Relaxed structures from a DFT study of gaseous HfClBr3; name: tribromochlorohafnium

They can include metastable forms and fragments. An ion may have rearranged or come apart. Learned potentials proposed many of the starting structures.

The neutral form of HfClBr3 (3 Br, 1 Cl and 1 Hf atoms, singlet), relaxed in ωB97X-D3(BJ):
5
pbc="F F F"
Hf 0.001 0.019 0.02
Cl 0.069 1.627 1.676
Br -0.64 -2.139 1.003
Br -1.649 0.672 -1.679
Br 2.218 -0.179 -1.019

The cation of HfClBr3 (3 Br, 1 Cl and 1 Hf atoms, charge +1, doublet), relaxed in ωB97X-D3(BJ):
5
pbc="F F F"
Hf 0.246 0.19 0.098
Cl 0.179 1.749 1.744
Br -1.022 -1.948 0.566
Br -1.78 0.088 -1.414
Br 2.377 -0.079 -0.994

The anion of HfClBr3 (3 Br, 1 Cl and 1 Hf atoms, charge -1, doublet), relaxed in ωB97X-D3(BJ):
5
pbc="F F F"
Hf 0.011 0.018 0.03
Cl 0.558 1.293 1.991
Br -1.201 -1.906 1.205
Br -1.566 0.206 -1.981
Br 2.198 0.389 -1.246
